Relaxed crystal structures

Ba2RhO5 (Pnma), relaxed in r2SCAN:
{"group": "Pnma", "cell": {"a": 7.322, "b": 5.683, "c": 11.484}, "sites": [["Ba", "4c", 0.019, 0.25, 0.2082], ["Ba", "4c", 0.33, 0.25, 0.9214], ["Rh", "4c", 0.3259, 0.25, 0.566], ["O", "4a", 0, 0, 0], ["O", "4c", 0.2066, 0.25, 0.4143], ["O", "4c", 0.4741, 0.25, 0.6983], ["O", "8d", 0.1777, 0.0083, 0.6205]]}

Cu2MoO5 (C2/m), relaxed in r2SCAN:
{"group": "C2/m", "cell": {"a": 9.504, "b": 6.497, "c": 8.073, "beta": 121.23}, "sites": [["Cu", "4e", 0.25, 0.25, 0], ["Cu", "4i", 0.0577, 0, 0.1992], ["Mo", "4i", 0.0911, 0.5, 0.3099], ["O", "4i", 0.1548, 0, 0.0345], ["O", "8j", 0.9639, 0.2748, 0.2477], ["O", "4i", 0.1809, 0.5, 0.1694], ["O", "4i", 0.2584, 0, 0.441]]}

Sr2RhO5 (Pnma), relaxed in r2SCAN:
{"group": "Pnma", "cell": {"a": 7.105, "b": 5.478, "c": 10.947}, "sites": [["Sr", "4c", 0.0249, 0.25, 0.208], ["Sr", "4c", 0.3215, 0.25, 0.9181], ["Rh", "4c", 0.316, 0.25, 0.5635], ["O", "4a", 0, 0, 0], ["O", "4c", 0.2127, 0.25, 0.3982], ["O", "4c", 0.4599, 0.25, 0.7065], ["O", "8d", 0.1606, -0.0002, 0.6151]]}

Sr2IrO5 (Pna21), relaxed in r2SCAN:
{"group": "Pna2_1", "cell": {"a": 14.486, "b": 5.47, "c": 10.994}, "sites": [["Sr", "4a", 0.0454, 0.2464, 0], ["Sr", "4a", 0.1194, 0.7384, 0.2044], ["Sr", "4a", 0.1307, 0.2365, 0.6369], ["Sr", "4a", 0.2064, 0.7401, 0.8409], ["Ir", "4a", 0.037, 0.2429, 0.3588], ["Ir", "4a", 0.212, 0.7368, 0.4827], ["O", "4a", 0.0181, 0.7255, 0.0217], ["O", "4a", 0.0267, 0.4808, 0.805], ["O", "4a", 0.054, 0.9766, 0.8095], ["O", "4a", 0.1037, 0.2144, 0.2133], ["O", "4a", 0.1061, 0.9513, 0.4265], ["O", "4a", 0.1439, 0.4488, 0.4139], ["O", "4a", 0.1448, 0.705, 0.6275], ["O", "4a", 0.1984, 0.0132, 0.0285], ["O", "4a", 0.2223, 0.5091, 0.0407], ["O", "4a", 0.2323, 0.2722, 0.8201]]}

Sr2IrO5 (Pna21), relaxed in r2SCAN:
{"group": "Pna2_1", "cell": {"a": 7.226, "b": 11.04, "c": 5.457}, "sites": [["Sr", "4a", 0.0166, 0.2155, 0.25], ["Sr", "4a", 0.336, 0.9187, 0.2455], ["Ir", "4a", 0.323, 0.5611, 0.2516], ["O", "4a", 0.529, 0.4997, 0.0392], ["O", "4a", 0.2163, 0.3974, 0.2358], ["O", "4a", 0.4586, 0.7064, 0.2633], ["O", "4a", 0.1841, 0.6143, 0.9826], ["O", "4a", 0.149, 0.6098, 0.4813]]}

Sr2IrO5 (P21/c), relaxed in r2SCAN:
{"group": "P2_1/c", "cell": {"a": 13.142, "b": 5.473, "c": 14.479, "beta": 123.25}, "sites": [["Sr", "4e", 0.7161, 0.2627, 0.8636], ["Sr", "4e", 0.4207, 0.2466, 0.3804], ["Sr", "4e", 0.7833, 0.2421, 0.6473], ["Sr", "4e", 0.0802, 0.2524, 0.4585], ["Ir", "4e", 0.062, 0.2568, 0.1935], ["Ir", "4e", 0.4378, 0.2619, 0.6315], ["O", "4e", 0.0018, 0.0514, 0.2698], ["O", "4e", 0.8993, 0.2311, 0.0565], ["O", "4e", 0.2071, 0.2793, 0.3336], ["O", "4e", 0.1151, 0.9798, 0.1564], ["O", "4e", 0.113, 0.476, 0.1284], ["O", "4e", 0.4899, 0.047, 0.7637], ["O", "4e", 0.6003, 0.2222, 0.6573], ["O", "4e", 0.2929, 0.2991, 0.626], ["O", "4e", 0.3792, 0.9902, 0.5368], ["O", "4e", 0.393, 0.4856, 0.5192]]}

Sr2IrO5 (P21/c), relaxed in HSE06:
{"group": "P2_1/c", "cell": {"a": 13.139, "b": 5.474, "c": 14.553, "beta": 123.43}, "sites": [["Sr", "4e", 0.7166, 0.2617, 0.8637], ["Sr", "4e", 0.4209, 0.2482, 0.3791], ["Sr", "4e", 0.7831, 0.2409, 0.6474], ["Sr", "4e", 0.0804, 0.2521, 0.4576], ["Ir", "4e", 0.0613, 0.2569, 0.1932], ["Ir", "4e", 0.4384, 0.2591, 0.6319], ["O", "4e", 0.003, 0.053, 0.2712], ["O", "4e", 0.8987, 0.2282, 0.0587], ["O", "4e", 0.2062, 0.2836, 0.3306], ["O", "4e", 0.1133, 0.9807, 0.1574], ["O", "4e", 0.1099, 0.4717, 0.1268], ["O", "4e", 0.4885, 0.0451, 0.7637], ["O", "4e", 0.6008, 0.2163, 0.6598], ["O", "4e", 0.2939, 0.3006, 0.6244], ["O", "4e", 0.3801, 0.9881, 0.5394], ["O", "4e", 0.3962, 0.4782, 0.5209]]}

Ra2RhO5 (Pnma), relaxed in r2SCAN:
{"group": "Pnma", "cell": {"a": 7.456, "b": 5.782, "c": 11.782}, "sites": [["Ra", "4c", 0.0154, 0.25, 0.2082], ["Ra", "4c", 0.3333, 0.25, 0.9221], ["Rh", "4c", 0.3302, 0.25, 0.5663], ["O", "4a", 0, 0, 0], ["O", "4c", 0.2063, 0.25, 0.4208], ["O", "4c", 0.4787, 0.25, 0.6941], ["O", "8d", 0.1854, 0.0124, 0.6215]]}
